Relaxed crystal structures

NaTiF4 (Pbcn), relaxed in r2SCAN+U+rVV10:
{"group": "Pbcn", "cell": {"a": 4.93, "b": 5.777, "c": 10.937}, "sites": [["Na", "4a", 0, 0, 0], ["Ti", "4c", 0, 0.3337, 0.25], ["F", "8d", 0.1836, 0.3076, 0.0992], ["F", "8d", 0.2454, 0.0762, 0.3176]]}

AgTiF6 (P-1), relaxed in r2SCAN+U+rVV10:
{"group": "P-1", "cell": {"a": 4.986, "b": 5.022, "c": 5.799, "alpha": 92.93, "beta": 117.25, "gamma": 119.15}, "sites": [["Ag", "1a", 0, 0, 0], ["Ti", "1g", 0, 0.5, 0.5], ["F", "2i", 0.1376, 0.4118, 0.2657], ["F", "2i", 0.1685, 0.2936, 0.7147], ["F", "2i", 0.475, 0.8993, 0.7296]]}
